Relaxed surfaces of Mn3Si (Fm-3m)

Miller indices refer to the conventional cell with roughly a = 5.7 Å. A slab's termination, or an adsorbate's site, needn't be the most stable one. Unless it was free, the lattice is the bulk crystal's, which may come from another functional.

A (110) slab (18 Mn and 6 Si atoms, net moment 2 μB), relaxed in r2SCAN:
24
Lattice="3.9916 0 0 0 5.6449 0 0 0 24.2589" pbc="T T F"
Mn 0 0 7.008
Mn 1.996 1.436 7.037
Mn 1.996 4.208 7.037
Si 0 2.822 7.11
Si 1.996 0 9.125
Mn 0 1.392 9.11
Mn 1.996 2.822 9.115
Mn 0 4.253 9.11
Mn 0 0 11.113
Mn 1.996 1.418 11.132
Si 0 2.822 11.119
Mn 1.996 4.227 11.132
Si 1.996 0 13.14
Mn 0 1.405 13.127
Mn 1.996 2.822 13.146
Mn 0 4.24 13.127
Mn 0 0 15.144
Mn 1.996 1.43 15.149
Si 0 2.822 15.134
Mn 1.996 4.215 15.149
Si 1.996 0 17.149
Mn 0 1.386 17.222
Mn 0 4.259 17.222
Mn 1.996 2.822 17.251

A (111) slab (12 Mn and 4 Si atoms), relaxed in r2SCAN with the first 6 atoms held:
16
Lattice="3.9916 0 0 -1.9958 3.4568 0 0 0 26.5016" pbc="T T F"
Mn 1.996 1.152 11.214
Si 0 0 12.029
Mn 0 2.305 12.843
Mn 1.996 1.152 13.658
Mn 0 0 14.473
Si 0 2.305 15.288
Mn 0 0 6.83
Mn 0 2.305 7.969
Si 1.996 1.152 8.8
Mn 0 0 9.506
Mn 0 2.305 10.425
Mn 1.996 1.152 16.074
Mn 0 0 16.938
Mn 0 2.305 17.783
Si 1.996 1.152 18.438
Mn 0 0 19.377

A (100) slab (12 Mn and 4 Si atoms, net moment 1.9 μB), relaxed in r2SCAN with the first 8 atoms held:
16
Lattice="3.9916 0 0 0 3.9916 0 0 0 24.1586" pbc="T T F"
Si 0 0 9.962
Mn 1.996 1.996 9.962
Mn 1.996 0 11.374
Mn 0 1.996 11.374
Mn 0 0 12.785
Si 1.996 1.996 12.785
Mn 1.996 0 14.196
Mn 0 1.996 14.196
Mn 0 0 6.813
Si 1.996 1.996 7.109
Mn 1.996 0 8.489
Mn 0 1.996 8.489
Si 0 0 15.557
Mn 1.996 1.996 15.731
Mn 1.996 0 17.3
Mn 0 1.996 17.3

A (331) slab (48 Mn and 16 Si atoms, net moment 8.8 μB), relaxed in r2SCAN:
64
Lattice="3.9916 0 0 0 17.3988 0 0 0 24.6403" pbc="T T F"
Mn 0 0.204 6.906
Mn 0 7.312 7.299
Mn 1.996 15.939 7.375
Si 1.996 5.849 7.681
Mn 1.996 2.942 7.812
Si 0 14.548 7.834
Mn 1.996 10.082 7.866
Mn 1.996 13.094 7.99
Mn 0 4.51 8.082
Mn 0 11.595 8.516
Mn 0 1.784 8.811
Si 1.996 0.38 9.054
Mn 1.996 7.825 9.116
Si 0 9.099 9.179
Mn 0 16.471 9.335
Mn 0 6.442 9.653
Mn 1.996 15.017 9.703
Mn 1.996 4.91 9.915
Mn 0 13.63 10.056
Si 0 3.653 10.403
Si 1.996 12.388 10.462
Mn 1.996 2.271 10.59
Mn 1.996 9.676 10.777
Mn 0 10.975 10.927
Mn 0 0.862 11.057
Mn 1.996 16.923 11.308
Si 1.996 6.875 11.421
Mn 0 8.253 11.492
Si 0 15.513 11.648
Mn 0 5.543 11.93
Mn 1.996 14.199 12.036
Mn 1.996 4.081 12.236
Mn 0 12.86 12.404
Mn 0 2.742 12.604
Mn 1.996 11.398 12.711
Si 1.996 1.428 12.993
Mn 1.996 8.688 13.148
Si 0 10.066 13.219
Mn 0 0.018 13.333
Mn 1.996 16.079 13.583
Mn 1.996 5.966 13.713
Mn 0 7.265 13.863
Mn 0 14.67 14.05
Si 0 4.553 14.179
Si 1.996 13.288 14.237
Mn 1.996 3.311 14.584
Mn 0 12.031 14.726
Mn 0 1.924 14.938
Mn 1.996 10.499 14.987
Mn 1.996 0.47 15.305
Si 1.996 7.842 15.461
Mn 0 9.116 15.524
Si 0 16.561 15.587
Mn 1.996 15.157 15.829
Mn 1.996 5.346 16.124
Mn 1.996 12.431 16.559
Mn 0 3.847 16.65
Si 1.996 2.393 16.806
Mn 0 6.859 16.775
Mn 0 13.999 16.828
Si 0 11.092 16.959
Mn 0 1.002 17.265
Mn 1.996 9.629 17.342
Mn 1.996 16.737 17.734
